Relaxed structures: Fm-3m TaC(100) on Fm-3m VN(100)

4 cells of TaC(100) on 5 of VN(100), with [01-1] along [01-3]; the film is strained by +2.9% and +2.9% in the plane and −0.6% along its normal. The learned potential PET-MAD placed the film on the substrate, for up to three pairs of terminations. DFT then relaxed up to 6 Å on each side of the interface, with the rest of the substrate held and the rest of the film rigid, and the same atoms of each slab alone.

The interface (24 C, 30 N, 24 Ta and 30 V atoms), relaxed in r2SCAN+rVV10:
108
Lattice="2.8987 5.7975 0 -5.7975 2.8987 0 0 0 38.4" pbc="T T F"
N -5.793 2.902 7.322
N -2.894 2.902 7.322
N 0.005 2.902 7.322
N -2.894 5.801 7.322
N 0.005 5.801 7.322
V -1.449 1.45 7.57
V -4.348 4.349 7.57
V -1.449 4.349 7.57
V 1.45 4.349 7.57
V -1.449 7.248 7.57
V -2.897 2.895 9.372
V 0.002 2.895 9.372
V -2.897 5.794 9.372
V 0.002 5.794 9.372
V -2.897 8.693 9.372
N -1.445 1.447 9.483
N -4.344 4.346 9.483
N -1.445 4.346 9.483
N 1.453 4.346 9.483
N -1.445 7.245 9.483
N 0 0 11.518
V -1.449 1.449 11.518
N -2.899 2.899 11.518
N 0 2.899 11.518
V -4.348 4.348 11.518
V -1.449 4.348 11.518
V 1.449 4.348 11.518
N -2.899 5.798 11.518
N 0 5.798 11.518
V -1.449 7.247 11.518
V -0.16 2.845 13.478
V -2.703 2.898 13.457
N -4.335 4.333 13.528
N 1.344 4.327 13.511
V -0.012 5.924 13.492
N -1.378 7.309 13.549
V -2.898 8.522 13.536
N -1.403 1.362 13.621
N -1.434 4.434 13.556
V -2.913 5.935 13.603
V 1.563 4.377 15.515
N -2.878 5.712 15.541
N -2.901 2.888 15.564
N 0.069 2.881 15.576
V -4.447 4.232 15.613
V -1.349 4.259 15.65
N 0.04 5.8 15.625
N 2.867 5.794 15.613
V -1.479 7.206 15.625
V -1.416 1.538 15.843
V -2.908 5.773 17.42
V -2.727 3.069 17.525
N 1.392 4.246 17.547
V 0.195 2.689 17.61
N -1.366 4.395 17.645
V -0.242 5.93 17.634
N -1.564 7.32 17.572
N -4.294 4.197 17.727
N -1.442 1.423 17.871
V 2.695 5.499 18.089
C 2.367 5.381 20.038
Ta -1.431 1.708 20.069
C 0.816 2.53 20.055
C -2.06 3.921 20.122
C -0.578 6.726 20.067
Ta -4.189 3.364 20.18
Ta 0.047 4.534 20.245
Ta -2.666 6.134 20.277
C -1.334 1.745 22.287
Ta 0.852 2.408 22.322
C -4.224 3.204 22.309
C 0.121 4.638 22.311
Ta 2.347 5.41 22.266
C -2.778 6.103 22.33
Ta -0.608 6.902 22.322
Ta -2.097 3.882 22.352
Ta -1.357 1.734 24.508
C 0.836 2.484 24.522
Ta -4.25 3.227 24.502
C -2.052 3.924 24.537
Ta 0.126 4.622 24.488
C 2.29 5.379 24.509
Ta -2.757 6.113 24.48
C -0.6 6.814 24.519
C -1.33 1.752 26.725
Ta 0.844 2.477 26.725
C -4.229 3.201 26.725
Ta -2.055 3.926 26.725
C 0.119 4.651 26.725
Ta 2.293 5.375 26.725
C -2.78 6.1 26.725
Ta -0.606 6.825 26.725
Ta -1.33 1.752 28.886
Ta -4.228 3.201 28.886
Ta 0.12 4.651 28.886
Ta -2.779 6.1 28.886
C 0.844 2.475 28.954
C -2.055 3.924 28.954
C 2.294 5.374 28.954
C -0.605 6.823 28.954
Ta 0.846 2.479 30.997
Ta -2.052 3.928 30.997
Ta 2.296 5.377 30.997
Ta -0.603 6.827 30.997
C -1.328 1.751 31.203
C -4.226 3.2 31.203
C 0.122 4.65 31.203
C -2.777 6.099 31.203

The slab of Fm-3m VN(100) alone (30 N and 30 V atoms), relaxed in r2SCAN+rVV10:
60
Lattice="2.8987 5.7975 0 -5.7975 2.8987 0 0 0 24" pbc="T T F"
N -5.793 2.902 6.777
N -2.894 2.902 6.777
N 0.005 2.902 6.777
N -2.894 5.801 6.777
N 0.005 5.801 6.777
V -1.449 1.45 7.025
V -4.348 4.349 7.025
V -1.449 4.349 7.025
V 1.45 4.349 7.025
V -1.449 7.248 7.025
V -2.897 2.895 8.827
V 0.002 2.895 8.827
V -2.897 5.794 8.827
V 0.002 5.794 8.827
V -2.897 8.693 8.827
N -1.445 1.447 8.938
N -4.344 4.346 8.938
N -1.445 4.346 8.938
N 1.453 4.346 8.938
N -1.445 7.245 8.938
N 0 0 10.973
V -1.449 1.449 10.973
N -2.899 2.899 10.973
N 0 2.899 10.973
V -4.348 4.348 10.973
V -1.449 4.348 10.973
V 1.449 4.348 10.973
N -2.899 5.798 10.973
N 0 5.798 10.973
V -1.449 7.247 10.973
V -0.022 0.131 12.947
V -0.009 2.71 12.939
V -2.993 2.957 12.917
V -2.699 5.796 12.918
V -0.162 5.757 12.909
N -1.554 1.431 13.05
N 1.446 4.357 12.983
N -1.471 7.326 13.032
N -1.436 4.245 13.055
N -4.292 4.408 13.056
N -5.732 2.91 15.046
N -0.024 5.73 15.015
N -2.916 5.863 15.005
N -2.906 2.864 15.083
N -0.031 2.893 15.082
V 1.443 4.408 15.076
V -1.47 1.37 15.161
V -4.287 4.403 15.189
V -1.573 4.357 15.182
V -1.36 7.177 15.169
V 0.034 2.838 16.983
V -2.882 2.957 17.006
V -2.912 5.716 16.951
V 0.027 5.819 16.961
V 2.787 5.834 16.952
N 1.454 4.322 17.187
N -1.404 4.351 17.248
N -1.482 7.245 17.157
N -1.486 1.48 17.286
N -4.361 4.304 17.286

The strained slab of Fm-3m TaC(100) alone (24 C and 24 Ta atoms), relaxed in r2SCAN+rVV10:
48
Lattice="2.8987 5.7975 0 -5.7975 2.8987 0 0 0 25.6" pbc="T T F"
C 1.154 2.451 7.225
C -1.745 3.901 7.225
C 2.603 5.35 7.225
C -0.296 6.799 7.225
Ta -1.02 1.727 7.407
Ta -3.919 3.176 7.407
Ta 0.429 4.625 7.407
Ta -2.469 6.075 7.407
C -1.02 1.726 9.461
Ta 1.154 2.451 9.509
C -3.919 3.175 9.461
Ta -1.745 3.901 9.509
C 0.429 4.625 9.461
Ta 2.603 5.35 9.509
C -2.47 6.074 9.461
Ta -0.296 6.799 9.509
Ta -1.02 1.727 11.665
C 1.154 2.452 11.706
Ta -3.919 3.177 11.665
C -1.744 3.902 11.706
Ta 0.43 4.626 11.665
C 2.604 5.351 11.706
Ta -2.469 6.075 11.665
C -0.295 6.8 11.706
C -1.02 1.726 13.901
Ta 1.154 2.451 13.901
C -3.919 3.176 13.901
Ta -1.745 3.9 13.901
C 0.429 4.625 13.901
Ta 2.603 5.35 13.901
C -2.469 6.074 13.901
Ta -0.295 6.799 13.901
Ta -1.019 1.726 16.062
C 1.155 2.449 16.13
Ta -3.918 3.175 16.062
C -1.744 3.899 16.13
Ta 0.43 4.625 16.062
C 2.604 5.348 16.13
Ta -2.469 6.074 16.062
C -0.295 6.798 16.13
Ta 1.157 2.453 18.173
Ta -1.742 3.902 18.173
Ta 2.606 5.352 18.173
Ta -0.293 6.801 18.173
C -1.017 1.725 18.379
C -3.916 3.175 18.379
C 0.432 4.624 18.379
C -2.467 6.073 18.379
